Relaxed structures: Fm-3m Ir(111) on Fm-3m CdO(100)

5 cells of Ir(111) on 3 of CdO(100), with [1-21] along [001]; the film is strained by +4.2% and +0.2% in the plane and −0.9% along its normal. The learned potential PET-MAD placed the film on the substrate, for up to three pairs of terminations. DFT then relaxed up to 6 Å on each side of the interface, with the rest of the substrate held and the rest of the film rigid, and the same atoms of each slab alone.

The interface (Cd30Ir30O30), relaxed in r2SCAN+rVV10:
90
Lattice="3.3274 3.3274 0 -6.6548 3.3274 0 0 0 48" pbc="T T F"
Cd -1.663 1.662 6.738
O -3.328 3.326 6.731
O 0 3.326 6.731
O 3.327 3.326 6.731
Cd -4.99 4.989 6.738
Cd -1.663 4.989 6.738
O -1.668 1.662 9.075
O 1.66 1.662 9.075
Cd -3.33 3.325 9.062
Cd -0.003 3.325 9.062
Cd 3.325 3.325 9.062
O -1.668 4.989 9.075
O 0 0 11.403
Cd -1.664 1.664 11.403
Cd 1.664 1.664 11.403
O -3.327 3.327 11.403
O 0 3.327 11.403
Cd -1.664 4.991 11.403
Cd 0 0 13.755
O -1.664 1.664 13.755
O 1.664 1.664 13.755
Cd -3.327 3.327 13.755
Cd 0 3.327 13.755
O -1.664 4.991 13.755
O 0 0 16.108
Cd -1.664 1.664 16.108
Cd 1.664 1.664 16.108
O -3.327 3.327 16.108
O 0 3.327 16.108
Cd -1.664 4.991 16.108
Cd 0 0 18.461
O -1.664 1.664 18.461
O 1.664 1.664 18.461
Cd -3.327 3.327 18.461
Cd 0 3.327 18.461
O -1.664 4.991 18.461
O 0 0 20.814
Cd -1.664 1.664 20.814
Cd 1.664 1.664 20.814
O -3.327 3.327 20.814
O 0 3.327 20.814
Cd -1.664 4.991 20.814
Cd 0 0 23.167
O -1.664 1.664 23.167
O 1.664 1.664 23.167
Cd -3.327 3.327 23.167
Cd 0 3.327 23.167
O -1.664 4.991 23.167
Cd 1.658 1.66 25.434
Cd -1.667 1.658 25.519
O -3.292 3.284 25.539
O 3.322 3.322 25.521
O -0.046 3.365 25.536
Cd -1.671 4.989 25.518
O 1.649 1.657 27.632
Cd 3.315 3.319 27.827
Cd 0.027 3.281 27.863
Cd -3.377 3.359 27.864
O -1.749 1.726 28.067
O -1.599 4.907 28.071
Ir -1.962 1.936 30.295
Ir -1.39 4.685 30.295
Ir 0.706 2.602 30.454
Ir -4.044 4.013 30.46
Ir -3.343 6.635 30.505
Ir -3.523 2.418 32.468
Ir -0.908 3.133 32.465
Ir 1.749 3.811 32.554
Ir -5.542 4.43 32.615
Ir -2.848 5.076 32.56
Ir -0.437 1.576 34.72
Ir 2.235 2.245 34.721
Ir -5.081 2.889 34.724
Ir -2.419 3.555 34.715
Ir 0.226 4.238 34.714
Ir 0.019 0.035 36.911
Ir -1.978 2.032 36.911
Ir 0.684 2.697 36.911
Ir -3.974 4.028 36.911
Ir -1.312 4.694 36.911
Ir 1.14 1.154 39.092
Ir -3.518 2.485 39.092
Ir -0.856 3.151 39.092
Ir 1.806 3.816 39.092
Ir -2.853 5.147 39.092
Ir -0.398 1.61 41.22
Ir 2.264 2.275 41.22
Ir -5.057 2.941 41.22
Ir -2.395 3.606 41.22
Ir 0.267 4.272 41.22

The strained slab of Fm-3m Ir(111) alone (Ir30), relaxed in r2SCAN+rVV10:
30
Lattice="3.3274 3.3274 0 -6.6548 3.3274 0 0 0 24" pbc="T T F"
Ir -2.028 1.95 6.617
Ir 0.634 2.615 6.617
Ir -4.024 3.946 6.617
Ir -1.362 4.612 6.617
Ir -3.359 6.608 6.617
Ir 1.092 1.092 8.74
Ir -3.567 2.423 8.74
Ir -0.905 3.088 8.74
Ir 1.757 3.754 8.74
Ir -2.901 5.085 8.74
Ir -0.454 1.545 10.916
Ir 2.208 2.21 10.916
Ir -5.113 2.876 10.916
Ir -2.451 3.541 10.916
Ir 0.211 4.207 10.916
Ir 0.002 0.011 13.109
Ir -1.995 2.008 13.109
Ir 0.667 2.673 13.109
Ir -3.991 4.004 13.109
Ir -1.33 4.67 13.109
Ir 1.123 1.13 15.291
Ir -3.536 2.461 15.291
Ir -0.874 3.127 15.291
Ir 1.788 3.792 15.291
Ir -2.87 5.123 15.291
Ir -0.416 1.586 17.418
Ir 2.246 2.251 17.418
Ir -5.074 2.917 17.418
Ir -2.412 3.582 17.418
Ir 0.25 4.248 17.418
